Relaxed structures: P-4m2 HgCdTe2(001) [zincblende (100)] on P4/nmm CaHI(001)

4 cells of HgCdTe2(001) on 5 of CaHI(001), with [010] along [120]; the film is strained by −2.7% and −2.7% in the plane and +3.9% along its normal. The learned potential PET-MAD placed the film on the substrate, for up to three pairs of terminations. DFT then relaxed up to 6 Å on each side of the interface, with the rest of the substrate held and the rest of the film rigid, and the same atoms of each slab alone.

The strained slab of P-4m2 HgCdTe2(001) [zincblende (100)] alone (16 Cd, 16 Hg and 32 Te atoms), relaxed in r2SCAN+rVV10:
64
Lattice="4.0116 8.0232 0 -8.0232 4.0116 0 0 0 38.4" pbc="T T F"
Hg -0.63 5.103 7.11
Hg -2.637 11.121 7.11
Te -1.816 2.737 7.242
Te -5.465 5.464 7.242
Te 0.552 7.47 7.242
Te -3.822 8.754 7.241
Cd 0.369 2.092 8.984
Cd -3.642 4.098 8.986
Cd 2.375 6.104 8.986
Cd -1.636 8.11 8.984
Te 1.359 4.104 10.692
Te -2.62 6.095 10.692
Te 3.398 8.1 10.692
Te -0.647 10.122 10.692
Hg -0.63 5.099 12.389
Hg -4.641 7.105 12.389
Hg 1.376 9.111 12.389
Hg -2.636 11.117 12.389
Te -1.633 3.094 14.098
Te -5.644 5.099 14.098
Te 0.373 7.105 14.098
Te -3.639 9.111 14.098
Cd 0.373 2.091 15.793
Cd -3.639 4.097 15.793
Cd 2.379 6.102 15.793
Cd -1.633 8.108 15.793
Te 1.376 4.097 17.488
Te -2.636 6.102 17.488
Te 3.382 8.108 17.488
Te -0.63 10.114 17.488
Hg -0.63 5.099 19.198
Hg -4.641 7.105 19.198
Hg 1.376 9.111 19.198
Hg -2.636 11.117 19.198
Te -1.633 3.094 20.907
Te -5.644 5.099 20.907
Te 0.373 7.105 20.907
Te -3.639 9.111 20.907
Cd 0.373 2.091 22.602
Cd -3.639 4.097 22.602
Cd 2.379 6.102 22.602
Cd -1.633 8.108 22.602
Te 1.376 4.097 24.298
Te -2.636 6.102 24.298
Te 3.382 8.108 24.298
Te -0.63 10.114 24.298
Hg -0.63 5.099 26.007
Hg -4.641 7.105 26.007
Hg 1.376 9.111 26.007
Hg -2.636 11.117 26.007
Te -1.643 3.084 27.72
Te -5.641 5.113 27.719
Te 0.377 7.118 27.719
Te -3.648 9.101 27.72
Cd 0.372 2.095 29.415
Cd -3.638 4.105 29.418
Cd 2.38 6.111 29.418
Cd -1.634 8.112 29.415
Te 1.028 4.274 31.161
Te -2.29 5.935 31.172
Te 3.728 7.941 31.172
Te -0.978 10.292 31.161
Hg -4.648 7.101 31.295
Hg 1.369 9.107 31.295
